Relaxed structures: amorphous Bi46W40Te14 oxide

A learned potential made each cell by melting and quenching, and DFT then relaxed it at 0 K.

A cell of the glass, with its volume free (Bi14O68Te4W13), relaxed in r2SCAN+rVV10:
99
Lattice="11.7742 0 0 0 11.7742 0 0 0 11.7742" pbc="T T T"
O 2.876 9.682 0.002
W 1.235 10.986 0.059
O 11.521 0.094 0.581
O 2.387 0.465 0.636
O 6.273 5.866 0.634
O 4.649 3.413 0.725
O 6.556 0.857 0.861
O 4.398 7.35 0.891
W 6.223 7.94 0.919
W 4.58 5.117 1.032
Bi 2.288 7.784 1.046
Bi 4.611 11.5 1.092
O 9.009 2.345 1.25
W 10.853 4.963 1.23
O 2.755 5.431 1.326
O 5.82 9.65 1.273
O 0.024 6.402 1.744
O 0.961 9.772 1.737
O 11.691 3.466 1.753
O 9.246 5.078 1.919
W 7.599 1.719 2.069
Te 2.417 2.502 2.304
O 6.881 7.602 2.549
Bi 10.995 1.151 2.574
O 4.943 5.128 2.85
Te 11.177 9.329 2.794
O 4.012 1.752 2.906
O 1.294 1.25 3.122
O 6.822 3.014 3.08
O 8.274 0.582 3.247
Bi 7.343 5.502 3.233
O 3.903 10.455 3.293
O 3.164 7.767 3.433
Bi 1.555 5.841 3.628
O 11.152 10.96 3.676
O 2.395 3.772 3.891
O 0.308 8.267 4.037
O 11.31 4.901 4.189
O 8.928 6.659 4.392
W 3.815 9.114 4.426
Bi 4.861 3.418 4.465
O 11.001 2.127 4.761
O 5.371 8.417 5.036
O 6.355 5.147 5.194
W 10.575 3.753 5.345
O 8.816 3.878 5.263
O 5.684 1.508 5.581
O 9.507 9.146 5.603
O 2.554 9.249 5.721
O 1.781 6.087 5.827
O 3.126 1.886 5.914
O 4.812 10.804 5.911
Bi 7.901 1.541 5.97
W 9.119 7.477 5.956
Bi 0.764 8.109 6.386
Bi 6.763 9.927 6.405
Te 1.037 0.09 6.458
O 4.119 4.493 6.506
W 4.306 0.699 6.601
Bi 2.09 4.006 6.617
Bi 5.315 6.334 6.59
O 7.537 7.517 6.829
O 11.296 4.152 6.95
O 10.485 6.746 6.877
O 9.788 1.848 7.171
O 0.154 10.383 7.216
O 2.717 11.497 7.281
O 7.413 0.018 7.432
O 7.137 2.869 7.519
O 0.546 1.376 7.699
O 4.876 1.068 8.216
O 5.918 9.523 8.304
O 6.156 5.449 8.451
O 3.692 7.185 8.528
O 1.017 8.506 8.648
O 1.899 4.868 8.734
W 10.473 1.527 8.802
W 7.261 4.088 8.826
O 8.933 4.77 8.914
O 10.075 8.905 8.86
Bi 11.052 5.11 9.049
W 11.552 9.726 9.256
O 10.789 11.548 9.256
O 11.297 2.996 9.487
Bi 6.781 0.534 9.636
O 8.936 1.631 9.684
W 2.933 6.065 9.655
Te 7.229 8.689 9.731
Bi 3.875 9.781 9.708
O 1.452 11.13 10.042
O 7.721 10.426 10.193
O 6.719 3.313 10.275
O 5.51 8.466 10.594
O 4.147 5.311 10.689
O 1.867 6.978 10.739
O 4.897 11.363 10.652
O 11.711 9.435 11.043
O 10.722 5.075 11.232
O 7.736 8.09 11.637

A cell of the glass, with its volume free (Bi14O67Te5W12), relaxed in r2SCAN+rVV10:
98
Lattice="11.8276 0 0 0 11.8276 0 0 0 11.8276" pbc="T T T"
W 7.993 1.449 0.129
O 7.49 11.498 0.087
W 2.391 11.743 0.104
O 3.75 1.153 0.295
O 0.62 11.123 0.535
Te 10.222 6.599 0.647
O 0.429 6.507 0.747
O 6.406 1.941 0.84
O 10.353 8.482 0.767
O 2.154 3.607 0.9
W 6.949 5.798 0.951
O 3.173 10.413 1.048
Bi 5.446 11.203 1.11
Bi 11.244 1.113 1.304
Bi 4.665 3.288 1.337
O 9.104 2.007 1.409
Bi 0.688 9.033 1.383
W 2.013 5.621 1.534
O 8.203 7.022 1.611
O 5.567 7.189 1.59
O 6.566 4.521 2.11
O 2.449 7.32 2.127
O 1.867 0.827 2.253
O 3.623 5.112 2.451
O 0.847 4.888 2.742
O 10.366 11.475 2.675
Bi 8.895 9.043 2.79
O 6.182 10.071 2.942
O 4.328 2.231 3.144
O 11.184 2.462 3.254
Bi 4.398 6.968 3.34
O 10.749 8.085 3.302
W 2.773 1.376 3.678
O 1.326 10.084 3.714
O 4.103 11.614 3.684
O 1.887 2.904 4.001
Te 9.318 0.335 4.171
W 0.041 3.805 4.191
O 10.514 4.982 4.189
O 8.446 7.61 4.479
W 5.131 10.316 4.455
O 8.819 10.421 4.576
O 5.918 5.885 4.688
O 3.607 9.245 4.77
O 6.022 8.502 5.045
Bi 10.602 7.047 5.132
O 7.6 2.621 5.229
O 2.193 0.619 5.259
O 1.001 7.878 5.332
W 1.696 9.498 5.339
O 1.185 5.083 5.422
W 6.997 7.033 5.534
O 10.532 0.522 5.56
O 8.294 5.49 5.83
O 5.852 11.155 5.762
O 11.716 3.018 5.866
O 0.588 10.484 6.377
W 7.759 3.835 6.457
Bi 0.482 0.935 6.692
O 9.44 8.203 7.015
O 2.702 9.341 7.135
W 1.099 4.501 7.168
O 6.236 4.109 7.313
O 6.666 7.045 7.306
O 1.789 2.947 7.688
O 8.934 3.274 7.691
Te 3.912 7.83 7.783
O 11.344 4.873 7.997
O 2.123 5.682 7.982
O 5.058 9.159 8.45
O 11.653 7.914 8.584
O 8.9 6.133 8.684
W 9.81 7.718 8.676
O 11.325 11.261 8.923
Bi 1.315 9.794 9.015
O 10.876 2.025 9.051
O 4.608 6.479 9.175
Bi 6.597 5.703 9.252
O 2.739 8.039 9.3
Te 9.871 0.467 9.356
Bi 9.982 4 9.508
O 9.046 8.986 9.641
Bi 6.721 9.629 9.737
Bi 1.022 6.679 10.165
O 2.656 11.2 10.267
O 8.128 2.325 10.407
O 6.676 7.609 10.462
O 10.484 6.649 10.597
O 0.277 4.092 10.742
Te 1.891 3.198 10.869
O 1.078 8.681 11.06
Bi 4.488 7.498 11.228
O 9.891 0.52 11.265
O 1.194 1.511 11.306
O 5.407 9.737 11.419
O 5.573 5.475 11.507
O 2.701 5.802 11.621
O 8.193 5.127 11.663

A cell of the glass, with its volume free (Bi16O71Te4W13), relaxed in r2SCAN+rVV10:
104
Lattice="12.0375 0 0 0 12.0375 0 0 0 12.0375" pbc="T T T"
W 2.034 0.417 0.025
O 9.694 7.668 0.102
O 2.141 4.291 0.211
W 5.486 4.124 0.647
O 4.534 9.596 0.696
O 9.436 2.053 0.834
W 9.899 9.384 0.825
O 6.816 11.728 0.77
W 8.67 3.638 0.959
O 4.954 5.762 1.232
O 1.164 1.786 1.493
O 2.386 11.428 1.522
O 4.601 2.986 1.579
O 0.055 4.38 1.626
Bi 2.739 9.204 1.717
O 8.397 8.998 1.83
O 7.082 4.43 1.977
Te 1.585 3.456 2.308
O 10.785 9.807 2.345
Bi 6.205 9.906 2.433
O 9.289 4.161 2.667
O 6.866 6.698 3.114
O 4.517 8.411 3.089
O 7.888 11.581 3.219
O 2.173 6.648 3.428
O 4.972 11.484 3.373
W 8.086 5.42 3.506
Bi 4.655 6.364 3.451
Bi 0.265 0.838 3.57
O 10.104 1.338 3.616
O 2.638 1.255 3.774
O 0.508 2.913 3.801
O 9.432 6.506 3.884
Bi 9.629 8.787 4.109
O 2.236 10.433 4.079
W 3.414 11.752 4.234
W 8.97 0.211 4.416
O 11.732 8.095 4.381
O 6.972 9.391 4.686
W 1.09 7.057 4.817
O 7.501 4.715 5.018
O 9.967 10.916 5.072
O 0.61 5.584 5.644
O 5.599 6.924 5.558
O 8.026 1.025 5.718
O 4.913 4.187 5.744
O 0.257 0.767 5.835
Bi 5.613 1.955 6.049
W 5.889 8.679 5.954
O 4.284 9.438 5.967
O 3.693 11.999 5.966
O 2.055 7.859 6.081
O 9.434 8.414 6.349
Bi 2.829 3.81 6.378
O 10.631 2.828 6.821
Bi 6.49 5.108 6.993
Bi 2.418 10.079 7.113
O 6.928 3.057 7.327
O 3.947 2.298 7.415
O 8.85 5.213 7.357
O 6.631 8.69 7.519
W 0.375 1.243 7.564
W 9.737 9.511 7.731
O 11.45 9.894 7.742
O 8.738 10.998 7.749
O 6.108 0.578 7.771
O 1.175 2.809 7.865
W 10.13 4.114 7.935
O 3.076 5.091 8.027
Bi 8.179 1.13 8.056
O 1.631 0.14 8.171
Bi 1.347 6.567 8.334
O 4.012 10.643 8.378
O 11.465 5.155 8.496
O 11.044 0.912 8.714
O 2.269 8.646 8.882
Bi 4.31 0.564 8.992
O 9.405 8.615 9.258
O 9.485 3.237 9.371
O 11.994 7.639 9.958
Bi 2.881 3.756 10.066
O 1.71 5.577 10.223
O 8.17 0.507 10.315
Bi 9.783 6.702 10.269
O 7.61 6.526 10.444
Te 0.686 9.318 10.415
Bi 4.066 9.377 10.417
O 5.705 11.41 10.365
O 5.074 7.351 10.68
Bi 10.646 1.67 10.841
O 0.048 3.345 10.879
O 2.718 11.302 10.854
O 4.802 4.185 11
O 7.116 9.32 11.062
W 7.291 11.226 11.217
O 0.335 0.375 11.44
O 2.135 8.699 11.529
O 3.036 1.784 11.55
Te 6.616 7.518 11.665
Te 0.428 4.982 11.776
O 9.222 10.758 11.888
O 7.118 3.313 11.959
O 9.574 4.725 11.959
O 11.644 9.422 12.001

A cell of the glass, with its volume free (Bi14O67Te5W12), relaxed in r2SCAN+rVV10:
98
Lattice="11.7624 0 0 0 11.7624 0 0 0 11.7624" pbc="T T T"
Te 10.721 3.227 0.109
O 9.038 2.411 0.357
O 2.362 4.792 0.388
W 0.615 9.269 0.482
O 4.216 2.784 0.627
Bi 2.807 1.014 0.748
O 7.379 7.313 0.816
O 9.931 6.802 1.347
Bi 8.891 9.065 1.325
O 10.993 10.085 1.296
O 5.107 4.826 1.503
O 8.188 4.775 1.51
O 1.226 2.134 1.561
O 1.538 8.159 1.566
O 6.775 2.529 1.894
O 10.518 3.671 2.011
W 8.443 3.113 2.24
W 4.771 3.048 2.531
O 2.104 11.324 2.454
O 4.27 1.345 2.641
O 7.876 10.534 2.648
O 9.296 1.327 2.718
Bi 1.086 3.891 2.683
O 3.242 3.804 3.205
Te 9.712 6.449 3.226
O 9.348 8.292 3.425
Bi 1.842 7.327 3.648
W 8.667 11.723 3.711
O 11.537 6.413 3.751
O 3.504 9.14 3.869
O 8.472 3.509 3.959
O 0.766 9.234 4.034
W 2.212 10.393 3.957
O 5.682 3.362 4.066
O 9.965 10.931 4.614
O 7.446 0.572 4.827
O 0.702 3.242 4.759
O 2.465 11.375 5.37
O 2.461 5.193 5.597
O 9.369 6.66 5.676
Te 2.972 3.404 5.78
Bi 10.455 8.943 5.78
Bi 10.768 3.976 5.886
O 1.999 7.696 5.892
Bi 6.68 2.926 5.958
O 4.978 6.869 6.115
O 6.585 9.376 6.178
O 5.047 1.129 6.43
Bi 4.557 8.878 6.469
O 4.662 3.903 6.634
O 7.274 4.989 6.646
O 0.383 10.062 6.659
O 8.992 2.231 6.793
O 0.214 5.503 7.019
W 1.767 6.41 7.149
O 9.23 10.075 7.145
Bi 7.266 11.106 7.068
Te 8.398 6.412 7.252
O 11.271 2.772 7.57
O 2.219 3.153 7.553
O 1.254 0.789 7.93
Bi 5.197 5.771 7.89
O 9.592 5.226 8.087
O 10.232 7.909 8.055
W 1.084 10.797 8.115
Te 4.564 1.224 8.217
O 3.056 5.667 8.173
W 9.617 1.997 8.49
O 1.266 7.521 8.491
O 4.643 8.013 8.523
O 6.159 2.207 8.585
O 2.655 10.083 8.587
O 5.284 11.257 8.555
O 9.123 0.334 8.848
W 1.055 2.67 8.983
O 7.246 9.943 9.05
Bi 9.539 9.613 9.249
Bi 11.024 6.363 9.448
O 11.624 10.573 9.371
O 8.548 3.006 9.458
O 0.784 4.275 9.634
O 11.146 1.938 9.747
Bi 3.263 8.322 10.046
O 2.08 1.94 10.232
O 4.664 4.009 10.205
W 6.173 10.654 10.429
O 9.11 7.172 10.48
Bi 6.557 2.822 10.669
O 7.179 5.153 10.781
O 5.79 0.607 10.853
O 4.79 9.655 10.947
O 11.676 8.271 10.955
O 4.263 6.559 11.129
O 10.009 4.857 11.222
O 1.751 10.409 11.521
O 7.452 10.33 11.611
W 4.066 4.873 11.732
W 8.352 6.072 11.746

A cell of the glass, with its volume free (Bi14O68Te4W13), relaxed in r2SCAN+rVV10:
99
Lattice="12.0411 0 0 0 12.0411 0 0 0 12.0411" pbc="T T T"
O 1.27 10.143 0.148
O 7.223 9.302 0.19
O 10.222 0.478 0.262
W 9.248 6.292 0.309
Te 9.005 9.373 0.652
O 2.318 2.116 0.754
O 4.356 3.966 0.964
O 5.547 6.644 1.46
O 9.636 5.194 1.698
O 8.738 7.652 1.738
O 9.916 2.554 1.927
O 7.068 4.126 2.014
O 1.534 4.553 2
W 5.484 4.942 1.967
O 0.029 0.57 2.066
Te 10.184 0.709 2.142
O 4.686 1.335 2.115
O 3.69 11.104 3.234
Bi 2.776 3.274 3.294
O 10.805 7.866 3.259
Bi 8.91 4.03 3.372
Bi 0.621 6.358 3.381
O 2.706 7.501 3.375
O 4.762 4.962 3.586
O 6.396 11.654 3.567
W 4.753 0.436 3.658
O 8.204 9.246 3.826
O 0.881 2.184 3.921
O 8.254 6.157 3.901
W 9.155 7.714 3.912
O 11.004 4.773 4.08
O 5.507 2.343 4.301
Bi 1.603 11.742 4.298
O 5.062 8.849 4.487
O 11.179 11.763 4.521
O 3.161 1.183 4.56
O 1.496 4.64 4.55
O 10.361 2.294 4.742
W 11.817 3.274 4.849
W 3.419 8.283 4.805
Bi 6.801 10.301 5.235
O 2.385 9.675 5.308
O 0.64 6.991 5.486
Te 5.474 3.573 5.708
O 9.654 7.674 5.676
O 8.617 11.686 5.662
O 3.627 3.857 5.827
O 5.015 11.876 5.751
O 3.508 7.044 6.117
W 10.344 11.7 6.092
O 1.256 11.939 6.498
O 0.315 3.348 6.565
Bi 2.107 5.336 6.576
O 7.02 8.33 6.652
O 10.914 10.155 6.745
O 9.109 3.539 6.794
O 5.576 2.098 6.918
Bi 11.313 7.816 7.007
O 10.853 1.049 7.141
W 4.451 0.518 7.42
O 10.843 5.761 7.646
O 3.536 10.906 7.737
O 3.092 1.563 7.813
Te 1.681 10.472 7.751
O 8.213 5.906 7.854
W 9.617 4.495 8.141
W 7.839 7.666 8.068
O 5.623 4.351 8.212
Bi 0.526 1.632 8.27
O 9.401 8.424 8.367
O 9.028 11.612 8.45
O 2.958 4.844 8.7
O 5.577 0.372 8.787
Bi 7.012 2.365 8.855
O 10.873 3.45 9.083
O 1.049 11.634 9.068
O 8.43 4.01 9.533
O 6.79 7.947 9.473
W 4.44 4.363 9.592
O 2.381 9.359 9.611
O 10.972 0.872 9.954
W 9.411 11.981 10.1
O 5.695 2.974 10.359
O 8.149 1.161 10.532
O 3.262 3.1 10.54
O 4.729 5.749 10.649
O 9.324 10.363 10.922
Bi 10.044 3.147 11.124
O 3.219 11.828 11.104
O 10.35 5.381 11.205
W 2.732 10.092 11.21
Bi 5.817 7.718 11.531
O 0.073 2.811 11.635
O 9.849 7.974 11.643
O 7.634 6.026 11.728
Bi 4.328 1.705 11.895
Bi 0.659 0.721 12.018
Bi 1.752 4.128 11.977
O 4.003 9.105 11.987

A cell of the glass, with its volume free (Bi14O67Te5W12), relaxed in r2SCAN+rVV10:
98
Lattice="11.4323 0 0 0 11.4323 0 0 0 11.4323" pbc="T T T"
O 0.336 6.964 0.198
Bi 8.421 9.22 0.172
O 11.382 9.963 0.287
O 6.443 8.512 0.54
O 5.931 5.873 0.846
O 4.16 9.915 1.007
O 9.475 0.421 1.077
O 0.518 4.05 1.317
O 2.055 8.44 1.3
O 4.475 2.983 1.734
Bi 5.255 0.784 1.881
O 7.069 2.064 1.871
W 6.521 7.142 1.989
O 8.118 8.278 2.308
O 9.479 3.032 2.412
Bi 0.975 6.913 2.53
O 0.427 1.71 2.609
O 3.465 5.404 2.619
O 10.343 5.893 2.568
W 3.237 9.586 2.574
O 5.019 7.785 2.704
O 2.036 10.914 2.676
Bi 11.116 11.017 2.714
Te 11.28 3.454 3.014
O 11.077 8.512 3.101
O 7.248 6.052 3.237
W 8.201 1.971 3.335
W 3.904 3.83 3.271
O 4.506 10.364 3.578
O 9.28 0.623 3.839
Bi 9.372 7.315 3.789
O 2.594 8.314 3.796
O 6.667 0.652 3.923
O 4.1 1.615 3.866
O 2.275 3.448 4.032
O 5.08 4.31 4.523
O 7.859 3.072 4.641
Te 2.422 1.213 4.736
Bi 3.913 6.903 4.769
O 0.097 11.169 4.887
O 10.787 2.457 5.19
O 2.012 6.069 5.306
O 6.855 7.576 5.361
Te 5.671 0.204 5.476
Bi 7.015 5.244 5.814
O 9.607 5.29 6.01
O 2.762 11.248 6.03
W 10.794 0.909 6.09
O 4.333 8.712 6.079
O 6.817 10.23 6.083
O 2.973 2.231 6.303
Bi 1.527 4.344 6.393
O 6.301 1.758 6.45
O 10.3 7.976 6.733
O 9.103 0.84 6.803
Te 6.014 8.381 6.824
O 5.284 6.342 6.942
O 0.658 1.427 7.208
O 10.86 10.549 7.26
W 10.127 6.327 7.373
Bi 0.98 9.198 7.408
O 3.319 4.572 7.569
O 0.405 5.838 7.595
O 6.248 4.105 7.669
O 8.065 6.48 7.688
W 2.713 0.911 7.828
Bi 8.761 10.311 7.865
Te 7.223 2.43 8.003
O 4.42 0.575 8.254
W 4.488 5.526 8.533
O 1.915 10.87 8.472
O 7.107 0.321 8.577
O 2.386 2.201 9.021
O 3.45 6.859 8.969
O 9.823 6.151 9.264
O 0.132 8.546 9.319
O 6.022 6.719 9.43
O 8.021 8.563 9.482
O 6.136 2.253 9.578
W 7.861 6.641 9.612
O 5.163 9.916 9.615
O 9.576 11.123 9.75
W 5.732 0.201 9.95
O 0.582 4.283 10.058
O 4.567 4.539 10.087
O 7.687 4.853 10.132
O 2.463 9.213 10.341
O 9.205 2.474 10.555
W 10.046 0.988 10.921
Bi 4.456 8.345 10.886
O 0.378 1.356 10.97
Bi 1.843 2.98 11.023
W 0.899 8.662 10.994
O 4.541 1.017 11.057
Bi 6.199 3.833 11.327
Bi 10.493 5.135 11.285
O 8.552 6.986 11.35
O 6.859 11.225 11.284
